Relaxed structures: Sr2SnPbSi

Biaxial strain was applied to Sr2SnPbSi in the (010) plane. Positive strain is tensile. Indices refer to the conventional cell of the ordered crystal (Pm). The atoms and the rest of the lattice relaxed, so that the only stress is the imposed one.

Sr2SnPbSi (Pm), relaxed in r2SCAN (our DFT code):
{"group": "Pm", "cell": {"a": 4.174, "b": 4.756, "c": 8.151, "beta": 104.63}, "sites": [["Pb", "1b", 0.2922, 0.5, 0.5866], ["Si", "1b", 0.6851, 0.5, 0.3698], ["Sn", "1b", 0.5154, 0.5, 0.0278], ["Sr", "1a", 0.1276, 0, 0.2535], ["Sr", "1a", 0.8797, 0, 0.7623]]}

Sr2SnPbSi (Pm), relaxed in r2SCAN+SOC (our DFT code):
{"group": "Pm", "cell": {"a": 4.172, "b": 4.74, "c": 8.153, "beta": 104.64}, "sites": [["Pb", "1b", 0.2923, 0.5, 0.5866], ["Si", "1b", 0.6853, 0.5, 0.37], ["Sn", "1b", 0.5155, 0.5, 0.0285], ["Sr", "1a", 0.1277, 0, 0.2538], ["Sr", "1a", 0.8792, 0, 0.7611]]}

Sr2SnPbSi (Pm), relaxed in HSE12s (our DFT code):
{"group": "Pm", "cell": {"a": 4.116, "b": 4.805, "c": 8.229, "beta": 104.05}, "sites": [["Pb", "1b", 0.2891, 0.5, 0.5833], ["Si", "1b", 0.6842, 0.5, 0.3675], ["Sn", "1b", 0.5187, 0.5, 0.0304], ["Sr", "1a", 0.1306, 0, 0.2574], ["Sr", "1a", 0.8774, 0, 0.7614]]}

Sr2SnPbSi (Pm), relaxed in HSE06 (our DFT code):
{"group": "Pm", "cell": {"a": 4.116, "b": 4.801, "c": 8.227, "beta": 104.1}, "sites": [["Pb", "1b", 0.2896, 0.5, 0.5839], ["Si", "1b", 0.6842, 0.5, 0.3676], ["Sn", "1b", 0.5182, 0.5, 0.03], ["Sr", "1a", 0.1304, 0, 0.2574], ["Sr", "1a", 0.8777, 0, 0.7612]]}

Sr2SnPbSi (Pm), relaxed in optB88-vdW (CP2K):
{"group": "Pm", "cell": {"a": 4.206, "b": 4.751, "c": 8.365, "beta": 104.56}, "sites": [["Pb", "1b", 0.2922, 0.5, 0.5847], ["Si", "1b", 0.6827, 0.5, 0.3654], ["Sn", "1b", 0.5123, 0.5, 0.0245], ["Sr", "1a", 0.1274, 0, 0.2551], ["Sr", "1a", 0.8854, 0, 0.7703]]}

Sr2SnPbSi (Pm), -2.4% biaxial strain in the (010) plane, relaxed in r2SCAN (our DFT code):
{"group": "Pm", "cell": {"a": 4.074, "b": 4.806, "c": 7.956, "beta": 104.64}, "sites": [["Pb", "1b", 0.2947, 0.5, 0.5917], ["Si", "1b", 0.6851, 0.5, 0.3696], ["Sn", "1b", 0.5128, 0.5, 0.0226], ["Sr", "1a", 0.1277, 0, 0.2539], ["Sr", "1a", 0.8798, 0, 0.7621]]}

Sr2SnPbSi (Pm), -2.4% biaxial strain in the (010) plane, relaxed in PBEsol (our DFT code):
{"group": "Pm", "cell": {"a": 4.044, "b": 4.747, "c": 7.822, "beta": 104.8}, "sites": [["Pb", "1b", 0.297, 0.5, 0.5963], ["Si", "1b", 0.6854, 0.5, 0.37], ["Sn", "1b", 0.5102, 0.5, 0.0181], ["Sr", "1a", 0.1279, 0, 0.2543], ["Sr", "1a", 0.8795, 0, 0.7613]]}

Sr2SnPbSi (Pm), -2.4% biaxial strain in the (010) plane, relaxed in r2SCAN+SOC (our DFT code):
{"group": "Pm", "cell": {"a": 4.071, "b": 4.788, "c": 7.957, "beta": 104.64}, "sites": [["Pb", "1b", 0.2947, 0.5, 0.5916], ["Si", "1b", 0.6853, 0.5, 0.3699], ["Sn", "1b", 0.5128, 0.5, 0.0232], ["Sr", "1a", 0.1278, 0, 0.254], ["Sr", "1a", 0.8794, 0, 0.7613]]}

Sr2SnPbSi (Pm), -2.4% biaxial strain in the (010) plane, relaxed in HSE06 (our DFT code):
{"group": "Pm", "cell": {"a": 4.017, "b": 4.835, "c": 8.027, "beta": 104.03}, "sites": [["Pb", "1b", 0.2922, 0.5, 0.5888], ["Si", "1b", 0.6844, 0.5, 0.367], ["Sn", "1b", 0.5145, 0.5, 0.0248], ["Sr", "1a", 0.1308, 0, 0.2574], ["Sr", "1a", 0.878, 0, 0.7621]]}

Sr2SnPbSi (Pm), -2.4% biaxial strain in the (010) plane, relaxed in optB88-vdW (CP2K):
{"group": "Pm", "cell": {"a": 4.105, "b": 4.809, "c": 8.163, "beta": 104.49}, "sites": [["Pb", "1b", 0.2938, 0.5, 0.5889], ["Si", "1b", 0.6827, 0.5, 0.3652], ["Sn", "1b", 0.5111, 0.5, 0.0211], ["Sr", "1a", 0.1279, 0, 0.2554], ["Sr", "1a", 0.8844, 0, 0.7694]]}

Sr2SnPbSi (Pm), -1.2% biaxial strain in the (010) plane, relaxed in r2SCAN (our DFT code):
{"group": "Pm", "cell": {"a": 4.124, "b": 4.779, "c": 8.054, "beta": 104.64}, "sites": [["Pb", "1b", 0.2935, 0.5, 0.5892], ["Si", "1b", 0.6852, 0.5, 0.3699], ["Sn", "1b", 0.5139, 0.5, 0.0251], ["Sr", "1a", 0.1276, 0, 0.2536], ["Sr", "1a", 0.8798, 0, 0.7623]]}

Sr2SnPbSi (Pm), -1.2% biaxial strain in the (010) plane, relaxed in PBEsol (our DFT code):
{"group": "Pm", "cell": {"a": 4.093, "b": 4.717, "c": 7.918, "beta": 104.8}, "sites": [["Pb", "1b", 0.2961, 0.5, 0.5943], ["Si", "1b", 0.6856, 0.5, 0.3704], ["Sn", "1b", 0.5111, 0.5, 0.02], ["Sr", "1a", 0.1277, 0, 0.254], ["Sr", "1a", 0.8795, 0, 0.7613]]}

Sr2SnPbSi (Pm), -1.2% biaxial strain in the (010) plane, relaxed in r2SCAN+SOC (our DFT code):
{"group": "Pm", "cell": {"a": 4.121, "b": 4.763, "c": 8.055, "beta": 104.64}, "sites": [["Pb", "1b", 0.2935, 0.5, 0.5891], ["Si", "1b", 0.6854, 0.5, 0.37], ["Sn", "1b", 0.5141, 0.5, 0.0257], ["Sr", "1a", 0.1277, 0, 0.2538], ["Sr", "1a", 0.8794, 0, 0.7613]]}

Sr2SnPbSi (Pm), -1.2% biaxial strain in the (010) plane, relaxed in HSE06 (our DFT code):
{"group": "Pm", "cell": {"a": 4.067, "b": 4.817, "c": 8.126, "beta": 104.03}, "sites": [["Pb", "1b", 0.2904, 0.5, 0.5863], ["Si", "1b", 0.6842, 0.5, 0.3673], ["Sn", "1b", 0.5171, 0.5, 0.0273], ["Sr", "1a", 0.1307, 0, 0.2573], ["Sr", "1a", 0.8775, 0, 0.7619]]}

Sr2SnPbSi (Pm), -1.2% biaxial strain in the (010) plane, relaxed in optB88-vdW (CP2K):
{"group": "Pm", "cell": {"a": 4.156, "b": 4.782, "c": 8.263, "beta": 104.49}, "sites": [["Pb", "1b", 0.2928, 0.5, 0.5868], ["Si", "1b", 0.6828, 0.5, 0.3653], ["Sn", "1b", 0.5119, 0.5, 0.0229], ["Sr", "1a", 0.1279, 0, 0.2552], ["Sr", "1a", 0.8847, 0, 0.7698]]}

Sr2SnPbSi (Pm), +1.2% biaxial strain in the (010) plane, relaxed in r2SCAN (our DFT code):
{"group": "Pm", "cell": {"a": 4.224, "b": 4.732, "c": 8.249, "beta": 104.64}, "sites": [["Pb", "1b", 0.291, 0.5, 0.5842], ["Si", "1b", 0.6852, 0.5, 0.37], ["Sn", "1b", 0.5167, 0.5, 0.0304], ["Sr", "1a", 0.1276, 0, 0.2535], ["Sr", "1a", 0.8795, 0, 0.7619]]}

Sr2SnPbSi (Pm), +1.2% biaxial strain in the (010) plane, relaxed in PBEsol (our DFT code):
{"group": "Pm", "cell": {"a": 4.193, "b": 4.649, "c": 8.111, "beta": 104.8}, "sites": [["Pb", "1b", 0.2941, 0.5, 0.5901], ["Si", "1b", 0.686, 0.5, 0.3713], ["Sn", "1b", 0.5131, 0.5, 0.0241], ["Sr", "1a", 0.1277, 0, 0.2538], ["Sr", "1a", 0.8792, 0, 0.7607]]}

Sr2SnPbSi (Pm), +1.2% biaxial strain in the (010) plane, relaxed in r2SCAN+SOC (our DFT code):
{"group": "Pm", "cell": {"a": 4.222, "b": 4.716, "c": 8.25, "beta": 104.64}, "sites": [["Pb", "1b", 0.2912, 0.5, 0.5843], ["Si", "1b", 0.6853, 0.5, 0.3701], ["Sn", "1b", 0.5168, 0.5, 0.0311], ["Sr", "1a", 0.1278, 0, 0.2539], ["Sr", "1a", 0.8789, 0, 0.7606]]}

Sr2SnPbSi (Pm), +1.2% biaxial strain in the (010) plane, relaxed in HSE06 (our DFT code):
{"group": "Pm", "cell": {"a": 4.165, "b": 4.785, "c": 8.323, "beta": 104.03}, "sites": [["Pb", "1b", 0.288, 0.5, 0.5816], ["Si", "1b", 0.6844, 0.5, 0.3678], ["Sn", "1b", 0.5204, 0.5, 0.0328], ["Sr", "1a", 0.131, 0, 0.2576], ["Sr", "1a", 0.8762, 0, 0.7603]]}

Sr2SnPbSi (Pm), +1.2% biaxial strain in the (010) plane, relaxed in optB88-vdW (CP2K):
{"group": "Pm", "cell": {"a": 4.256, "b": 4.702, "c": 8.464, "beta": 104.49}, "sites": [["Pb", "1b", 0.2909, 0.5, 0.5827], ["Si", "1b", 0.683, 0.5, 0.3657], ["Sn", "1b", 0.5133, 0.5, 0.0259], ["Sr", "1a", 0.1278, 0, 0.2549], ["Sr", "1a", 0.885, 0, 0.7709]]}

Sr2SnPbSi (Pm), +2.4% biaxial strain in the (010) plane, relaxed in r2SCAN (our DFT code):
{"group": "Pm", "cell": {"a": 4.274, "b": 4.699, "c": 8.347, "beta": 104.64}, "sites": [["Pb", "1b", 0.2898, 0.5, 0.5818], ["Si", "1b", 0.6853, 0.5, 0.3702], ["Sn", "1b", 0.5182, 0.5, 0.0329], ["Sr", "1a", 0.1275, 0, 0.2533], ["Sr", "1a", 0.8792, 0, 0.7617]]}

Sr2SnPbSi (Pm), +2.4% biaxial strain in the (010) plane, relaxed in PBEsol (our DFT code):
{"group": "Pm", "cell": {"a": 4.243, "b": 4.591, "c": 8.207, "beta": 104.8}, "sites": [["Pb", "1b", 0.293, 0.5, 0.588], ["Si", "1b", 0.6863, 0.5, 0.372], ["Sn", "1b", 0.5142, 0.5, 0.0259], ["Sr", "1a", 0.1276, 0, 0.2537], ["Sr", "1a", 0.8789, 0, 0.7603]]}

Sr2SnPbSi (Pm), +2.4% biaxial strain in the (010) plane, relaxed in r2SCAN+SOC (our DFT code):
{"group": "Pm", "cell": {"a": 4.272, "b": 4.681, "c": 8.348, "beta": 104.64}, "sites": [["Pb", "1b", 0.2902, 0.5, 0.5823], ["Si", "1b", 0.6854, 0.5, 0.3704], ["Sn", "1b", 0.5182, 0.5, 0.0336], ["Sr", "1a", 0.128, 0, 0.2542], ["Sr", "1a", 0.8782, 0, 0.7595]]}

Sr2SnPbSi (Pm), +2.4% biaxial strain in the (010) plane, relaxed in HSE12s (our DFT code):
{"group": "Pm", "cell": {"a": 4.215, "b": 4.766, "c": 8.424, "beta": 103.98}, "sites": [["Pb", "1b", 0.286, 0.5, 0.5786], ["Si", "1b", 0.6843, 0.5, 0.3679], ["Sn", "1b", 0.5231, 0.5, 0.0357], ["Sr", "1a", 0.1313, 0, 0.2575], ["Sr", "1a", 0.8753, 0, 0.7603]]}

Sr2SnPbSi (Pm), +2.4% biaxial strain in the (010) plane, relaxed in HSE06 (our DFT code):
{"group": "Pm", "cell": {"a": 4.215, "b": 4.765, "c": 8.422, "beta": 104.03}, "sites": [["Pb", "1b", 0.2867, 0.5, 0.5793], ["Si", "1b", 0.6844, 0.5, 0.368], ["Sn", "1b", 0.5224, 0.5, 0.0354], ["Sr", "1a", 0.1311, 0, 0.2577], ["Sr", "1a", 0.8755, 0, 0.7597]]}

Sr2SnPbSi (Pm), +2.4% biaxial strain in the (010) plane, relaxed in optB88-vdW (CP2K):
{"group": "Pm", "cell": {"a": 4.307, "b": 4.647, "c": 8.564, "beta": 104.49}, "sites": [["Pb", "1b", 0.2902, 0.5, 0.5809], ["Si", "1b", 0.6831, 0.5, 0.3658], ["Sn", "1b", 0.5137, 0.5, 0.0275], ["Sr", "1a", 0.1278, 0, 0.2545], ["Sr", "1a", 0.8852, 0, 0.7712]]}

Sr2SnPbSi (Pm), +2.4% biaxial strain in the (010) plane, other dimensions held, relaxed in r2SCAN (our DFT code):
{"group": "Pm", "cell": {"a": 4.274, "b": 4.755, "c": 8.347, "beta": 104.64}, "sites": [["Pb", "1b", 0.2899, 0.5, 0.5821], ["Si", "1b", 0.6851, 0.5, 0.3698], ["Sn", "1b", 0.5184, 0.5, 0.0333], ["Sr", "1a", 0.128, 0, 0.2543], ["Sr", "1a", 0.8786, 0, 0.7605]]}

Sr2SnPbSi (Pm), +2.4% biaxial strain in the (010) plane, other dimensions held, relaxed in PBEsol (our DFT code):
{"group": "Pm", "cell": {"a": 4.243, "b": 4.688, "c": 8.207, "beta": 104.8}, "sites": [["Pb", "1b", 0.2931, 0.5, 0.5882], ["Si", "1b", 0.6858, 0.5, 0.3712], ["Sn", "1b", 0.5145, 0.5, 0.0265], ["Sr", "1a", 0.1283, 0, 0.2552], ["Sr", "1a", 0.8782, 0, 0.7589]]}

Sr2SnPbSi (Pm), +2.4% biaxial strain in the (010) plane, other dimensions held, relaxed in r2SCAN+SOC (our DFT code):
{"group": "Pm", "cell": {"a": 4.272, "b": 4.74, "c": 8.348, "beta": 104.64}, "sites": [["Pb", "1b", 0.2902, 0.5, 0.5824], ["Si", "1b", 0.6852, 0.5, 0.3699], ["Sn", "1b", 0.5184, 0.5, 0.034], ["Sr", "1a", 0.1284, 0, 0.255], ["Sr", "1a", 0.8778, 0, 0.7587]]}

Sr2SnPbSi (Pm), +2.4% biaxial strain in the (010) plane, other dimensions held, relaxed in HSE06 (our DFT code):
{"group": "Pm", "cell": {"a": 4.215, "b": 4.801, "c": 8.422, "beta": 104.03}, "sites": [["Pb", "1b", 0.2868, 0.5, 0.5794], ["Si", "1b", 0.6844, 0.5, 0.368], ["Sn", "1b", 0.5224, 0.5, 0.0357], ["Sr", "1a", 0.1315, 0, 0.2583], ["Sr", "1a", 0.875, 0, 0.7586]]}

Sr2SnPbSi (Pm), +2.4% biaxial strain in the (010) plane, other dimensions held, relaxed in optB88-vdW (CP2K):
{"group": "Pm", "cell": {"a": 4.307, "b": 4.75, "c": 8.564, "beta": 104.49}, "sites": [["Pb", "1b", 0.29, 0.5, 0.5809], ["Si", "1b", 0.6827, 0.5, 0.3651], ["Sn", "1b", 0.5142, 0.5, 0.0279], ["Sr", "1a", 0.1287, 0, 0.2563], ["Sr", "1a", 0.8844, 0, 0.7698]]}
